Relaxed structures: In0.4375Ga0.5625As0.625P0.375/AlAs on GaAs(001)

Each layer is strained to the substrate's lattice, and an alloy is one quasirandom cell.

A superlattice of the two layers (Al24As37Ga12In12P11), relaxed in r2SCAN:
96
Lattice="7.9917 0 0 0 7.9917 0 0 0 34.6368" pbc="T T T"
In 4.022 0.033 0.787
In 7.961 0.039 0.751
Ga 3.994 3.942 0.788
In 0.005 3.955 0.779
P 2.096 3.895 2.215
P 5.897 3.906 2.195
P 6.009 0.1 2.327
As 1.979 0.095 2.37
Ga 6.005 2.046 3.654
Ga 1.985 2.094 3.748
In 5.99 5.961 3.681
In 1.995 5.899 3.753
P 7.953 2.129 5.031
As 4.035 2.023 5.135
P 7.963 5.871 5.231
As 4.018 5.989 5.344
In 7.963 0.053 6.527
Ga 4.023 0.063 6.618
Ga 4.062 3.949 6.65
Ga 7.913 3.947 6.568
As 1.978 3.901 7.924
As 2.081 0.103 8.041
P 6 3.971 8.018
As 5.908 -0.001 8.139
Ga 5.968 2.076 9.44
Ga 2.032 2.046 9.471
Ga 5.956 5.888 9.459
In 2.031 5.957 9.503
As 7.986 2.023 10.781
As 4.012 2.123 10.911
As 7.877 5.972 10.931
As 4.104 5.855 11.067
In 7.921 0.061 12.447
In 4.066 0.05 12.469
In 7.982 3.936 12.511
Ga 4.02 3.923 12.567
P 2.08 3.89 13.949
As 1.986 0.093 14.004
P 5.923 3.876 13.985
P 6.007 0.119 14.066
Ga 6.024 2.02 15.447
Ga 1.973 2.051 15.44
In 1.982 5.934 15.438
In 6.014 5.975 15.41
P 0.004 2.03 16.817
As 3.996 2.012 16.853
As 4.006 5.989 17.027
P 7.986 5.978 16.983
Al 0.005 0.037 18.193
Al 7.987 3.969 18.235
Al 3.994 0.045 18.312
Al 4.002 3.959 18.334
As 1.968 0.027 19.675
As 6.026 0.029 19.67
As 1.973 3.976 19.691
As 6.021 3.973 19.7
Al 1.982 1.998 21.119
Al 6.012 1.994 21.123
Al 1.984 6 21.076
Al 6.009 6.003 21.075
As 0.002 1.998 22.547
As 3.996 1.997 22.515
As 0.001 5.998 22.513
As 3.997 5.998 22.485
Al 0 4.005 23.938
Al 3.997 4.003 23.921
Al 0.001 7.986 23.939
Al 3.996 7.987 23.922
As 2.001 3.999 25.349
As 5.992 3.999 25.349
As 2.002 7.99 25.344
As 5.991 7.99 25.344
Al 1.996 1.995 26.763
Al 5.996 1.995 26.764
Al 1.996 5.998 26.761
Al 5.996 5.998 26.762
As 0 1.987 28.193
As 3.995 1.994 28.176
As 0.001 6.004 28.181
As 3.995 5.998 28.165
Al 0.002 4.003 29.588
Al 3.992 4.003 29.573
Al 3.996 7.984 29.589
Al 7.99 7.984 29.631
As 2.005 4.009 30.995
As 5.985 4.009 30.984
As 2.022 7.976 31.033
As 5.968 7.975 31.036
Al 2.023 2.013 32.404
Al 5.968 2.02 32.399
Al 2.024 5.975 32.461
Al 5.966 5.966 32.456
As 7.989 2.006 33.726
As 3.997 2.085 33.84
As 7.989 5.985 33.808
As 3.996 5.892 33.927
